Relaxed structures: P-4m2 InGaAs2(112) [zincblende (110)] on Fd-3m ZnGa2O4(110)

1 cell of InGaAs2(112) on 1 of ZnGa2O4(110), with [1-10] along [1-10]; the film is strained by +0.8% and +0.0% in the plane and −0.2% along its normal. The learned potential PET-MAD placed the film on the substrate, for up to three pairs of terminations. DFT then relaxed up to 6 Å on each side of the interface, with the rest of the substrate held and the rest of the film rigid, and the same atoms of each slab alone.

The interface (22 As, 39 Ga, 11 In, 56 O and 14 Zn atoms), relaxed in r2SCAN+rVV10:
142
Lattice="5.8848 0 0 0 8.3223 0 0 0 56" pbc="T T F"
O 2.953 4.869 6.583
O 2.944 1.288 6.964
Ga 2.947 3.179 7.007
Zn 2.944 6.181 7.978
O 1.551 2.928 8.333
O 4.336 2.924 8.338
O 1.428 7.407 8.288
O 4.459 7.407 8.288
Ga 1.605 0.915 8.366
Ga 4.281 0.913 8.368
Zn 0 3.943 8.591
O 0.002 0.962 9.472
Ga 0.002 7.223 9.545
O 2.943 1.165 9.737
Ga 2.942 3.124 9.819
O 2.942 5.07 9.849
O 0.001 5.299 9.861
Zn 0 2.032 11.183
O 1.576 3.222 11.22
O 4.307 3.221 11.22
Ga 1.485 5.237 11.201
Ga 4.399 5.237 11.2
O 1.31 7.183 11.185
O 4.574 7.184 11.186
Zn 2.942 8.228 11.259
O 2.942 5.106 12.53
O 0 5.296 12.53
Ga 2.942 3.121 12.664
Ga 0 7.282 12.664
O 0 0.945 12.798
O 2.942 1.135 12.798
Ga 1.471 1.04 14.135
Ga 4.414 1.04 14.135
O 1.605 3.026 14.135
O 4.279 3.026 14.135
Zn 0 4.161 14.135
Zn 2.942 6.242 14.135
O 1.337 7.377 14.135
O 4.548 7.377 14.135
O 0 0.945 15.472
O 2.942 1.135 15.472
Ga 2.942 3.121 15.606
Ga 0 7.282 15.606
O 2.942 5.106 15.741
O 0 5.296 15.741
Zn 2.942 0 17.078
Zn 0 2.081 17.078
O 1.605 3.216 17.078
O 4.279 3.216 17.078
Ga 1.471 5.202 17.078
Ga 4.414 5.202 17.078
O 1.337 7.187 17.078
O 4.548 7.187 17.078
O 2.942 5.106 18.415
O 0 5.296 18.415
Ga 2.942 3.121 18.549
Ga 0 7.282 18.549
O 0 0.945 18.683
O 2.942 1.135 18.683
Ga 1.471 1.04 20.02
Ga 4.414 1.04 20.02
O 1.605 3.026 20.02
O 4.279 3.026 20.02
Zn 0 4.161 20.02
Zn 2.942 6.242 20.02
O 1.337 7.377 20.02
O 4.548 7.377 20.02
O 0 0.945 21.357
O 2.942 1.135 21.357
Ga 2.942 3.121 21.491
Ga 0 7.282 21.491
O 2.942 5.106 21.626
O 0 5.296 21.626
O 1.585 3.203 22.89
O 4.281 3.208 22.942
O 4.566 7.198 22.934
Zn 5.874 2.064 22.974
Ga 1.459 5.204 22.958
Ga 4.405 5.231 22.955
O 1.315 7.194 23.015
Zn 2.949 8.285 22.961
O 2.938 5.096 24.244
Ga 2.907 3.097 24.334
O 5.873 5.298 24.32
Ga 5.88 7.26 24.537
O 2.913 1.098 24.609
O 5.86 0.981 24.662
O 1.5 3.101 25.643
O 4.436 7.364 25.736
O 4.162 2.941 25.825
Zn 2.896 6.293 25.822
Ga 4.38 0.928 25.917
Ga 1.47 1.125 25.873
Zn 5.775 4.134 25.885
O 1.315 7.52 26.051
Ga 2.87 3.49 27.154
O 2.304 5.223 27.313
O 2.14 1.756 27.59
In 0.728 6.568 28.1
As 5.058 0.444 28.369
As 5.246 4.243 28.36
Ga 0.742 2.2 28.868
As 2.137 6.822 30.414
Ga 3.67 0.422 30.456
In 3.691 4.734 30.462
As 2.341 2.475 30.641
As 5.182 0.368 32.438
Ga 0.807 6.736 32.519
In 0.694 2.573 32.641
As 5.175 4.774 32.626
As 2.247 6.679 34.539
In 3.724 0.514 34.629
Ga 3.709 4.677 34.625
As 2.249 2.673 34.714
As 5.189 4.631 36.614
Ga 0.767 2.629 36.701
In 0.782 6.787 36.704
As 5.191 0.624 36.79
As 2.247 2.582 38.689
Ga 3.709 0.58 38.776
In 3.724 4.739 38.779
As 2.249 6.898 38.865
As 5.189 0.533 40.765
In 0.782 2.69 40.854
As 5.191 4.849 40.94
Ga 0.767 6.854 40.851
As 2.247 6.807 42.84
In 3.724 0.641 42.93
Ga 3.709 4.805 42.926
As 2.249 2.8 43.015
As 5.147 4.742 44.949
Ga 0.759 2.756 44.983
In 0.76 6.891 44.975
As 5.183 0.745 45.098
As 2.261 2.687 46.97
Ga 3.722 0.692 47.13
As 2.258 7.016 47.131
In 3.741 4.852 47.204
In 0.362 2.743 48.727
Ga 0.361 6.973 48.657
As 4.903 0.577 49.303
As 5.121 4.979 49.468

The strained slab of P-4m2 InGaAs2(112) [zincblende (110)] alone (22 As, 11 Ga and 11 In atoms), relaxed in r2SCAN+rVV10:
44
Lattice="5.8848 0 0 0 8.3223 0 0 0 34.56" pbc="T T F"
As 5.178 4.524 6.595
As 4.947 0.623 6.75
In 0.396 6.775 7.316
Ga 0.409 2.534 7.424
In 3.784 4.67 8.846
Ga 3.779 0.495 8.931
As 2.313 2.496 8.931
As 2.304 6.832 9.076
As 5.234 0.442 10.961
In 0.8 2.628 11.082
As 5.19 4.78 11.099
Ga 0.81 6.757 11.072
As 2.293 6.712 13.04
In 3.771 0.547 13.13
Ga 3.755 4.71 13.127
As 2.295 2.706 13.216
As 5.235 4.663 15.116
Ga 0.813 2.661 15.202
In 0.828 6.82 15.205
As 5.237 0.657 15.291
As 2.293 2.615 17.191
Ga 3.755 0.613 17.277
In 3.771 4.772 17.28
As 2.295 6.931 17.366
As 5.235 0.566 19.266
In 0.828 2.723 19.356
As 5.237 4.882 19.442
Ga 0.813 6.886 19.353
As 2.293 6.84 21.341
In 3.771 0.674 21.431
Ga 3.755 4.838 21.428
As 2.295 2.833 21.517
Ga 0.805 2.789 23.485
As 5.193 4.775 23.451
In 0.806 6.923 23.477
As 5.229 0.778 23.599
As 2.308 2.72 25.472
Ga 3.768 0.725 25.631
As 2.304 7.048 25.633
In 3.787 4.885 25.706
In 0.408 2.776 27.228
Ga 0.407 7.006 27.158
As 4.949 0.61 27.804
As 5.168 5.012 27.97
